Relaxed surfaces of Y5Ir2O12 (C2/m)

Miller indices refer to the conventional cell with roughly a = 12.4 Å, b = 6.0 Å, c = 7.2 Å, beta = 107.0°. A slab's termination, or an adsorbate's site, needn't be the most stable one. Unless it was free, the lattice is the bulk crystal's, which may come from another functional.

A (310) slab (16 Ir, 96 O and 40 Y atoms), relaxed in r2SCAN+rVV10:
152
Lattice="10.8178 0 0 2.3888 14.1205 0 0 0 30.0764" pbc="T T F"
O 2.808 3.543 7.847
O 4.003 10.603 7.847
O 4.454 5.85 8.588
O 5.648 12.91 8.588
Ir 3.09 4.709 9.047
Ir 4.284 11.769 9.047
O 10.117 5.574 9.387
O 11.311 12.634 9.387
O 5.713 0.974 9.5
O 6.908 8.034 9.5
O 9.597 1.904 9.601
O 10.792 8.964 9.601
Y 7.797 0.546 10.027
O 2.062 6.291 10.002
Y 8.991 7.607 10.027
O 3.257 13.351 10.002
O 1.475 3.835 10.056
Y 8.715 3.824 10.056
O 2.67 10.895 10.056
Y 9.909 10.884 10.056
Y 0.89 1.578 10.323
Y 2.084 8.639 10.323
Y 5.547 6.543 10.386
Y 6.741 13.603 10.386
Y 4.942 2.691 10.594
Y 6.137 9.752 10.594
O 3.142 1.366 10.846
O 4.036 4.746 10.84
Ir 11.38 5.353 10.814
O 7.666 5.744 10.757
O 4.337 8.426 10.846
O 5.23 11.807 10.84
Ir 12.574 12.414 10.814
O 8.861 12.804 10.757
O 7.199 2.587 11.112
O 8.393 9.647 11.112
O 10.327 6.876 11.719
O 11.521 13.936 11.719
O 9.94 4.241 11.757
O 11.134 11.301 11.757
O 0.754 1.689 12.456
O 1.45 5.196 12.542
Ir 8.785 5.761 12.507
O 1.949 8.749 12.456
O 2.644 12.256 12.542
Ir 9.98 12.821 12.507
O 5.156 6.434 12.628
O 6.35 13.494 12.628
O 4.753 2.795 12.781
O 5.947 9.855 12.781
Y 3.579 4.783 13.136
Y 4.773 11.843 13.136
Y 2.938 1.402 13.162
Y 4.132 8.462 13.162
O 6.574 0.193 13.274
O 7.768 7.253 13.274
Y 6.955 2.488 13.445
O 7.326 4.739 13.377
Y 8.149 9.548 13.445
O 8.521 11.8 13.377
Y 10.32 0.153 13.698
Y 10.947 3.562 13.74
Y 11.514 7.213 13.698
Y 12.141 10.622 13.74
O 9.143 2.133 14.062
O 9.93 5.599 14.143
O 10.338 9.194 14.062
O 11.124 12.659 14.143
Ir 6.359 6.218 14.171
O 2.87 6.781 14.208
Ir 7.553 13.279 14.171
O 4.064 13.841 14.208
O 2.299 3.255 14.374
O 3.493 10.315 14.374
O 4.139 0.682 15.041
O 4.888 5.106 15.036
O 5.334 7.742 15.041
O 6.082 12.166 15.036
O 6.728 2.533 15.703
O 7.922 9.593 15.703
O 9.915 0.189 15.933
O 7.352 6.067 15.868
Ir 3.863 6.63 15.905
O 11.109 7.249 15.933
O 8.546 13.127 15.868
Ir 5.057 13.69 15.905
O 10.701 3.654 16.014
O 11.896 10.714 16.014
Y 8.898 2.226 16.336
Y 10.092 9.286 16.336
Y 9.525 5.635 16.379
Y 10.72 12.695 16.379
Y 2.072 3.3 16.632
Y 3.266 10.36 16.632
O 1.7 1.048 16.699
O 2.895 8.109 16.699
O 2.453 5.595 16.803
O 3.647 12.655 16.803
Y 5.448 1.005 16.941
Y 6.089 4.386 16.915
Y 6.642 8.065 16.941
Y 7.284 11.446 16.915
O 4.274 2.993 17.296
O 5.469 10.053 17.296
O 5.066 6.414 17.449
O 6.26 13.474 17.449
O 7.577 0.592 17.534
O 8.772 7.652 17.534
Ir 0.242 0.027 17.57
O 8.273 4.099 17.621
Ir 1.436 7.087 17.57
O 9.467 11.159 17.621
O 9.905 1.547 18.319
O 11.099 8.607 18.319
O 10.712 5.972 18.358
O 11.907 13.032 18.358
O 1.828 3.2 18.964
O 3.022 10.261 18.964
O 4.991 1.041 19.237
O 5.885 4.422 19.231
O 6.186 8.102 19.237
O 7.079 11.482 19.231
O 1.361 0.044 19.319
Ir 8.465 0.434 19.263
O 2.555 7.104 19.32
Ir 9.659 7.494 19.263
Y 4.084 3.096 19.482
Y 5.279 10.157 19.482
Y 4.674 6.305 19.69
Y 5.869 13.365 19.69
Y 8.137 4.209 19.754
Y 9.331 11.269 19.754
O 7.552 1.953 20.021
Y 11.13 1.964 20.02
Y 1.23 5.241 20.05
O 8.746 9.013 20.021
Y 12.324 9.024 20.02
Y 2.425 12.302 20.05
O 8.159 6.557 20.074
O 9.354 13.617 20.074
O 10.248 3.884 20.476
O 11.442 10.944 20.476
O 3.314 4.814 20.576
O 4.508 11.874 20.576
O 9.728 0.214 20.689
O 10.922 7.274 20.689
Ir 5.937 1.079 21.03
Ir 7.132 8.139 21.03
O 5.767 6.998 21.489
O 6.962 14.058 21.489
O 6.218 2.245 22.23
O 7.413 9.305 22.23

A (31-1) slab (8 Ir, 48 O and 20 Y atoms), relaxed in r2SCAN+rVV10:
76
Lattice="8.4796 0 0 -2.4435 8.9772 0 0 0 29.3719" pbc="T T F"
O -0.409 5.748 7.749
O 1.064 7.896 8.702
O 4.639 3.714 8.752
Ir 0.951 6.034 8.944
Y 5.374 1.763 9.064
O 1.39 3.993 9.134
Y 6.277 5.156 9.105
O 7.155 3.051 9.165
O 6.072 7.429 9.454
Y -0.639 8.765 9.931
O 3.52 1.514 10.233
O 2.457 6.1 10.248
O -0.222 5.391 10.369
Ir 0.085 3.413 10.463
Y 3.294 3.833 10.525
O 0.406 1.456 10.683
Y 4.293 7.3 10.733
O 6.15 0.613 10.802
O 5.086 5.231 11.057
O 7.259 3.012 11.908
O 1.442 3.839 11.883
O 0.105 8.188 11.854
Ir 7.604 1.111 12.13
Y 4.257 0.734 12.284
Y 1.027 6.076 12.254
O 5.493 8.122 12.439
O 2.73 7.552 12.511
O 4.055 3.001 12.622
Y 5.813 4.404 13.064
O -0.918 5.933 13.474
O 6.24 0.822 13.609
O 0.403 1.416 13.576
Y 2.14 2.859 13.858
Ir 4.101 7.819 13.87
Y -1.085 8.232 13.852
O 4.383 5.905 14.084
O 3.045 0.748 14.246
O 1.65 5.131 14.201
O 6.537 3.684 15.125
O 5.488 8.278 15.17
O 2.756 7.504 15.287
Y 7.442 1.573 15.514
Y -0.256 5.178 15.52
Ir 3.038 5.591 15.501
O 0.7 3.016 15.795
O 3.343 3.61 15.762
O -0.423 7.477 15.898
Y 3.769 0.028 16.307
O 5.527 1.432 16.75
O 1.645 5.288 16.932
O 4.409 5.858 16.86
Y 5.325 3.698 17.087
Y 6.111 7.334 17.117
Ir 1.978 3.321 17.241
O 8.139 0.594 17.488
O 2.323 1.42 17.463
O 7.033 5.221 17.517
O 2.053 8.179 18.314
O 3.432 3.819 18.569
Y 2.846 6.11 18.638
O 0.696 2.977 18.689
Y 6.288 0.6 18.847
Ir 1.017 1.019 18.908
O -1.119 8.019 19.002
O 6.062 2.918 19.139
O 4.681 7.31 19.124
Y -0.702 4.645 19.44
O 1.066 5.98 19.917
O 8.192 0.439 20.237
O 2.427 1.381 20.206
Y 4.208 2.669 20.307
Y 0.861 8.253 20.267
Ir 6.188 7.375 20.427
O 4.943 0.718 20.619
O 6.074 5.514 20.669
O -0.932 7.661 21.622

A (510) slab (20 Ir, 120 O and 50 Y atoms, net moment 2 μB), relaxed in r2SCAN+rVV10:
190
Lattice="14.3211 0 0 5.3554 15.9651 0 0 0 28.8002" pbc="T T F"
O 9.331 14.61 8.123
O 16.504 14.598 8.109
O 5.381 2.528 8.836
O 12.534 2.515 8.842
O 1.756 2.489 8.997
O 8.912 2.491 8.998
O 4.715 13.539 9.117
O 11.868 13.545 9.11
Y 3.438 3.902 9.277
Y 7.257 3.945 9.266
Y 10.58 3.901 9.279
Y 14.437 3.941 9.265
Ir 10.511 14.761 9.336
Ir 17.675 14.753 9.328
O 5.329 5.101 9.623
O 12.496 5.089 9.622
O 6.552 0.216 10.024
O 13.714 0.212 10.022
O 1.786 5.112 9.998
O 8.945 5.115 9.997
O 4.02 0.377 10.075
O 11.181 0.367 10.064
Y 1.728 0.647 10.256
Y 8.872 0.646 10.253
O 7.259 11.829 10.379
O 14.437 11.836 10.352
Ir 5.358 1.672 10.547
Ir 12.518 1.658 10.543
O 12.554 8.415 10.904
O 5.398 8.485 10.862
O 13.876 3.094 11.148
O 8.867 8.298 11.142
O 16.022 8.295 11.142
Y 5.567 13.069 11.113
Y 12.728 13.058 11.091
O 4.071 3.136 11.177
O 6.716 3.103 11.154
O 11.23 3.121 11.172
Y 7.21 9.834 11.24
O 7.223 14.599 11.24
O 14.379 14.598 11.242
Y 14.389 9.867 11.26
Y 8.831 13.063 11.264
Y 15.992 13.064 11.261
O 10.723 14.264 11.289
O 17.88 14.264 11.283
Y 3.44 9.526 11.351
Y 10.584 9.556 11.367
Ir 12.548 4.636 11.548
Ir 5.393 4.654 11.555
O 5.145 11.013 11.93
O 12.322 10.995 11.869
O 4.108 6.099 12.018
O 6.642 6.08 12.009
O 11.27 6.081 12.017
O 13.811 6.057 12.02
Y 8.928 6.188 12.036
Y 16.121 6.188 12.036
O 9.134 11.012 12.195
O 16.281 11.008 12.19
O 1.792 1.31 12.304
O 8.957 1.313 12.295
O 5.369 1.222 12.446
O 12.536 1.213 12.44
Ir 12.554 7.449 12.566
Ir 5.374 7.491 12.569
O 6.674 8.928 13.235
O 13.85 8.87 13.22
O 5.388 13.912 13.225
O 12.551 13.879 13.224
Y 7.247 2.523 13.329
Y 14.419 2.542 13.324
O 1.815 4.071 13.296
O 8.977 4.069 13.296
O 11.188 8.787 13.261
O 4.016 8.851 13.288
Y 3.539 2.495 13.393
Y 10.69 2.493 13.39
O 5.375 3.92 13.407
O 12.536 3.911 13.403
O 8.905 13.711 13.39
O 16.072 13.709 13.388
Y 10.673 15.222 13.482
Y 17.825 15.209 13.476
Y 7.239 15.313 13.456
Y 14.393 15.32 13.458
Ir 5.322 10.321 13.815
Ir 12.491 10.278 13.785
O 7.179 0.507 14.349
O 8.976 6.847 14.3
O 16.143 6.845 14.305
O 6.657 11.645 14.319
O 13.823 11.623 14.287
O 14.34 0.534 14.378
O 12.55 6.814 14.422
Y 8.962 11.657 14.4
Y 16.122 11.657 14.4
O 3.592 0.501 14.5
O 10.747 0.503 14.495
O 5.389 6.841 14.451
O 4.101 11.69 14.514
O 11.267 11.668 14.481
Ir 5.433 13.035 15.015
Ir 12.602 12.992 14.985
Y 3.531 7.993 15.343
Y 10.685 8 15.344
Y 7.251 8.091 15.318
Y 14.42 8.104 15.324
O 7.193 3.428 15.393
O 14.353 3.437 15.398
Y 1.878 4.855 15.41
Y 9.03 4.853 15.407
O 9.019 9.602 15.411
O 16.173 9.604 15.412
O 3.591 3.279 15.504
O 10.753 3.277 15.504
Y 5.322 4.825 15.471
Y 12.471 4.806 15.476
O 6.736 14.526 15.539
O 13.908 14.462 15.513
O 5.373 9.435 15.576
O 12.535 9.401 15.575
O 11.25 14.385 15.565
O 18.395 14.443 15.581
Ir 12.55 15.822 16.231
Ir 5.37 15.865 16.235
O 7.2 6.126 16.354
O 14.354 6.135 16.361
O 3.611 6.035 16.505
O 10.777 6.038 16.496
O 8.79 12.301 16.605
O 15.964 12.305 16.611
Y 3.641 1.16 16.765
O 8.461 1.249 16.782
Y 10.768 1.16 16.764
O 1.299 1.267 16.783
O 5.927 1.268 16.791
O 13.079 1.291 16.78
O 5.602 12.318 16.931
O 12.779 12.3 16.87
Ir 7.175 2.694 17.245
Ir 14.342 2.712 17.253
Y 7.34 13.757 17.434
Y 14.484 13.787 17.45
O 7.2 9.049 17.511
O 14.365 9.049 17.518
Y 9.093 10.25 17.536
Y 16.253 10.249 17.539
Y 17.856 13.446 17.54
O 5.852 4.245 17.646
O 8.498 4.212 17.623
O 15.66 4.227 17.629
O 3.545 8.716 17.558
O 10.701 8.714 17.56
Y 10.714 13.48 17.561
O 13.014 4.254 17.652
Y 12.357 10.244 17.687
Y 5.196 10.255 17.709
O 9.057 15.015 17.658
O 16.223 15.018 17.658
O 12.526 14.828 17.938
O 5.369 14.898 17.896
Ir 7.21 5.676 18.253
Ir 14.372 5.69 18.257
O 10.665 11.484 18.421
O 17.808 11.477 18.448
Y 3.696 6.702 18.547
Y 10.841 6.701 18.544
O 8.549 6.971 18.725
O 15.709 6.981 18.736
O 3.623 2.233 18.803
O 10.783 2.236 18.802
O 6.016 7.132 18.776
O 13.175 7.136 18.778
O 7.239 2.247 19.178
O 14.393 2.259 19.178
Y 1.989 3.447 19.522
Y 5.311 3.403 19.534
Y 9.131 3.446 19.523
Y 12.452 3.407 19.535
Ir 7.413 8.552 19.464
Ir 14.569 8.56 19.472
O 6.056 9.768 19.69
O 13.209 9.774 19.683
O 3.656 4.857 19.803
O 10.812 4.859 19.803
O 7.188 4.82 19.965
O 14.356 4.833 19.958
O 8.593 8.703 20.677
O 15.741 8.715 20.692

A (221) slab (20 Ir, 120 O and 50 Y atoms), relaxed in r2SCAN+rVV10:
190
Lattice="13.6323 0 0 -5.6151 15.4566 0 0 0 28.0209" pbc="T T F"
O 2.613 2.472 7.585
O 9.429 2.472 7.585
O -0.241 3.012 8.146
O 6.575 3.012 8.146
O 2.371 8.494 8.33
O 9.188 8.494 8.33
O 0.283 10.539 8.391
O 7.099 10.539 8.391
Y 4.495 3.674 8.719
Y 11.311 3.674 8.719
Ir 1.439 2.707 8.88
Ir 8.256 2.707 8.88
Y -0.083 12.824 9.009
Y 6.733 12.824 9.009
O 3.764 5.615 9.12
O 10.58 5.615 9.12
Ir 2.016 10.089 9.157
Ir 8.832 10.089 9.157
O -2.093 13.521 9.17
O 4.723 13.521 9.17
Y 1.808 6.651 9.494
Y 8.624 6.651 9.494
O -0.316 7.296 9.701
O 6.5 7.296 9.701
O 0.233 14.818 9.806
O 7.049 14.818 9.806
O 1.248 4.362 9.915
O 8.064 4.362 9.915
Y 3.758 0.095 10.042
Y 10.574 0.095 10.042
O 3.28 2.331 9.997
O 10.096 2.331 9.997
Y -0.941 9.378 9.996
Y 5.875 9.378 9.996
O 1.887 12.072 9.952
O 8.703 12.072 9.952
O -3.062 10.087 10.158
O 3.754 10.087 10.158
O 0.702 2.054 10.629
O 7.518 2.054 10.629
O -1.442 3.996 10.684
O 5.374 3.996 10.684
O -0.83 11.634 10.723
O 5.986 11.634 10.723
O 1.179 9.823 10.917
O 7.996 9.823 10.917
Y -2.921 12.497 10.944
Y 3.895 12.497 10.944
Y -1.875 6.314 10.955
Y 4.941 6.314 10.955
O 2.762 7.059 11.378
O 9.578 7.059 11.378
O -3.442 14.74 11.404
O 3.374 14.74 11.404
Ir 0.337 3.808 11.51
Ir 7.153 3.808 11.51
Y 0.015 0.05 11.655
Y 6.831 0.05 11.655
Ir 0.903 11.603 11.692
Ir 7.719 11.603 11.692
O 4.619 0.725 11.985
O 11.435 0.725 11.985
O -1.605 8.473 11.971
O 5.211 8.473 11.971
Y 3.997 2.891 12.236
Y 10.813 2.891 12.236
O 0.009 5.637 12.321
O 6.825 5.637 12.321
Y 3.087 9.154 12.279
Y 9.903 9.154 12.279
O 0.619 13.367 12.463
O 7.435 13.367 12.463
O 1.943 3.73 12.611
O 8.759 3.73 12.611
O 2.648 11.393 12.586
O 9.464 11.393 12.586
O 4.183 5.183 12.903
O 10.999 5.183 12.903
O -2.094 13.026 13.149
O 4.722 13.026 13.149
O -0.684 3.246 13.17
O 6.132 3.246 13.17
Y 2.09 6.048 13.34
Y 8.906 6.048 13.34
O -0.065 11.075 13.349
O 6.751 11.075 13.349
Y -2.558 15.302 13.465
Y 4.259 15.302 13.465
O 0.899 0.512 13.744
O 7.715 0.512 13.744
O 1.483 8.252 13.688
O 8.3 8.252 13.688
Ir -1.002 5.09 13.96
Ir 5.815 5.09 13.96
Y -0.694 8.97 14.01
Y 6.122 8.97 14.01
Ir -0.386 12.849 14.061
Ir 6.43 12.849 14.061
O 3.329 1.971 14.276
O 10.145 1.971 14.276
O -2.871 9.687 14.333
O 3.945 9.687 14.333
Y 1.17 2.637 14.556
Y 7.986 2.637 14.556
O -1.323 6.865 14.672
O 5.494 6.865 14.672
Y -3.477 11.891 14.681
Y 3.339 11.891 14.681
O 0.707 4.913 14.872
O 7.523 4.913 14.872
O -0.704 14.694 14.851
O 6.112 14.694 14.851
O 1.246 12.757 15.118
O 8.062 12.757 15.118
O 2.78 6.546 15.434
O 9.596 6.546 15.434
O -3.33 14.21 15.41
O 3.486 14.21 15.41
O 4.81 4.572 15.558
O 11.626 4.572 15.558
Y 2.342 8.785 15.742
Y 9.158 8.785 15.742
O -1.396 12.302 15.7
O 5.42 12.302 15.7
Y -5.384 15.049 15.784
Y 1.432 15.049 15.784
O -0.391 1.757 16.035
O 6.425 1.757 16.035
O 0.218 9.467 16.05
O 7.034 9.467 16.05
Ir -2.291 6.336 16.329
Ir 4.525 6.336 16.329
Y 4.213 2.432 16.366
Y 11.029 2.432 16.366
Ir -1.724 14.132 16.511
Ir 5.092 14.132 16.511
O 2.054 3.199 16.617
O 8.87 3.199 16.617
O 2.667 10.88 16.643
O 9.483 10.88 16.643
Y 1.533 5.442 17.077
Y 8.35 5.442 17.077
O -2.567 8.117 17.104
O 4.249 8.117 17.104
Y 0.487 11.625 17.066
Y 7.303 11.625 17.066
O -0.558 6.305 17.298
O 6.258 6.305 17.298
O 0.054 13.943 17.337
O 6.87 13.943 17.337
O 3.526 0.429 17.392
O 10.342 0.429 17.392
O 1.674 7.852 17.863
O 8.49 7.852 17.863
O 0.947 0.152 18.024
O 7.764 0.152 18.024
Y 0.47 2.388 17.978
Y 7.286 2.388 17.978
Y -0.446 8.562 18.024
Y 6.37 8.562 18.024
O 3.542 5.868 18.069
O 10.358 5.868 18.069
O -2.635 13.577 18.106
O 4.181 13.577 18.106
O 5.195 3.121 18.214
O 12.011 3.121 18.214
O -1.071 10.644 18.32
O 5.745 10.644 18.32
Y -3.195 11.289 18.527
Y 3.621 11.289 18.527
O 0.705 4.418 18.851
O 7.521 4.418 18.851
Ir 3.413 7.851 18.864
Ir 10.229 7.851 18.864
O 1.664 12.324 18.9
O 8.481 12.324 18.9
Y -1.305 5.115 19.012
Y 5.512 5.115 19.012
Ir -2.827 15.233 19.141
Ir 3.989 15.233 19.141
Y 0.934 14.265 19.302
Y 7.75 14.265 19.302
O -1.67 7.4 19.63
O 5.146 7.4 19.63
O 3.057 9.445 19.691
O 9.873 9.445 19.691
O -1.147 14.928 19.874
O 5.669 14.928 19.874
O 1.614 0.011 20.436
O 8.431 0.011 20.436

A (311) slab (8 Ir, 48 O and 20 Y atoms), relaxed in r2SCAN+rVV10:
76
Lattice="9.3027 0 0 4.2999 9.9265 0 0 0 25.6071" pbc="T T F"
O 5.841 7.604 7.565
O 2.533 5.532 7.682
Y 4.79 5.449 7.826
O 6.86 5.126 8.136
O 11.86 8.232 8.228
O 5.804 1.269 8.415
O 1.413 0.281 8.467
Ir 4.524 8.658 8.472
Y 3.664 1.24 8.7
Y 6.842 3.139 9.032
Y 7.528 7.127 8.989
O 9.278 3.285 9.248
O 4.612 3.66 9.17
Ir 11.507 6.481 9.232
O 9.538 6.176 9.341
O 4.178 6.81 9.37
O 8.437 9.179 9.475
Y 10.781 9.63 9.827
O 13.042 9.514 10.04
O 11.363 4.862 10.381
Y 9.885 1.376 10.46
O 7.511 1.656 10.579
Ir 9.444 4.617 10.587
O 2.891 1.645 10.664
O 7.415 4.382 10.944
O 11.383 7.539 10.897
O 6.656 7.462 10.957
Y 3.787 3.704 11.362
Y 4.367 7.83 11.452
Y 7.518 9.444 11.658
O 9.504 3.096 11.921
O 9.813 9.582 11.89
Ir 7.507 2.779 12.169
O 4.734 5.646 12.178
O 9.353 5.744 12.217
O 5.338 9.779 12.204
O 5.53 2.492 12.288
Y 6.994 5.979 12.66
Y 10.399 7.635 12.943
O 7.562 1.195 13.315
Ir 5.585 0.909 13.433
O 2.751 3.836 13.398
O 8.04 7.871 13.386
O 12.658 7.968 13.424
O 3.588 0.591 13.682
O 7.579 4.032 13.713
Y 9.875 4.171 13.944
Y 3.723 5.785 14.151
Y 4.303 9.91 14.241
O 10.736 6.152 14.646
O 6.009 6.075 14.705
O 9.977 9.232 14.658
O 0.899 2.043 14.939
O 5.582 2.032 15.024
Ir 7.948 8.997 15.016
Y 3.207 2.312 15.142
O 6.029 8.752 15.222
O 4.35 4.101 15.562
Y 6.611 3.984 15.775
O 8.956 4.435 16.127
O 3.912 6.804 16.233
O 7.855 7.438 16.261
O 8.48 0.027 16.431
O 3.814 0.402 16.355
Ir 5.885 7.133 16.37
Y 6.25 0.549 16.571
Y 9.864 6.487 16.614
Y 9.429 2.448 16.903
O 2.376 3.406 17.136
Ir 3.565 4.956 17.13
O 7.289 2.419 17.187
O 5.533 5.382 17.374
O 10.532 8.488 17.467
Y 12.602 8.165 17.776
O 5.556 8.083 17.92
O 11.551 6.011 18.038

A (001) slab (8 Ir, 48 O and 20 Y atoms), relaxed in r2SCAN+rVV10 with the first 32 atoms held:
76
Lattice="6.8153 0 0 -1.6408 10.6926 0 0 0 27.7985" pbc="T T F"
Y 3.757 1.481 11.405
Y -0.471 6.827 11.405
O 5.923 2.077 11.854
O 0.405 4.758 11.853
O 1.695 7.424 11.854
O 2.992 10.104 11.853
Y 0 0 12.355
Y 2.587 5.346 12.355
O 2.183 0.588 12.856
O 3.48 3.269 12.856
O 4.77 5.935 12.856
O -0.748 8.615 12.856
Y 5.646 3.866 13.304
Y 1.418 9.212 13.304
O 6.212 0.293 14.541
O 0.702 2.961 14.494
O 1.983 5.639 14.541
O 3.289 8.307 14.494
Y 2.795 1.946 14.616
Y 5.382 7.293 14.616
O 4.884 2.686 15.199
O -0.717 5.195 15.198
O 0.656 8.032 15.199
O 1.87 10.542 15.198
Ir 6.51 1.783 15.776
Ir 0.999 4.481 15.777
Ir 2.281 7.13 15.776
Ir 3.586 9.827 15.777
O 1.41 1.069 16.355
O 2.625 3.578 16.354
O 3.997 6.415 16.355
O 5.212 8.925 16.354
O 2.738 1.975 7.636
O 5.326 7.321 7.636
O 3.958 4.683 7.71
O -0.271 10.029 7.71
Y 4.759 0.994 8.077
Y 0.53 6.34 8.077
O -0.043 1.733 8.377
O 1.203 4.304 8.378
O 2.544 7.079 8.377
O 3.79 9.651 8.378
Ir 1.591 0.86 8.843
Ir 2.901 3.563 8.843
Ir 4.178 6.206 8.843
Ir -1.327 8.91 8.843
O 3.314 0.135 9.536
O 4.539 2.663 9.537
O 5.902 5.481 9.536
O 0.311 8.009 9.537
Y -0.169 3.382 10.088
O 3.206 5.046 10.124
Y 2.418 8.728 10.088
O -1.022 10.392 10.124
O 1.92 2.369 10.159
O 4.507 7.716 10.159
Y 4.696 4.326 16.842
Y 0.468 9.672 16.842
O 5.486 0.645 17.011
O 1.258 5.992 17.011
O -0.036 3.32 17.082
O 2.551 8.666 17.082
Y 1.75 2.454 18.325
Y 4.338 7.801 18.325
O 2.695 0.344 18.802
O 3.991 3.02 18.805
O 5.283 5.691 18.802
O -0.237 8.366 18.805
Y 4.931 0.914 19.013
Y 0.703 6.26 19.013
O 0.201 1.431 19.627
O 1.592 4.303 19.627
O 2.788 6.777 19.627
O 4.179 9.65 19.627
Y 3.609 4.854 19.967
Y -0.62 10.2 19.967
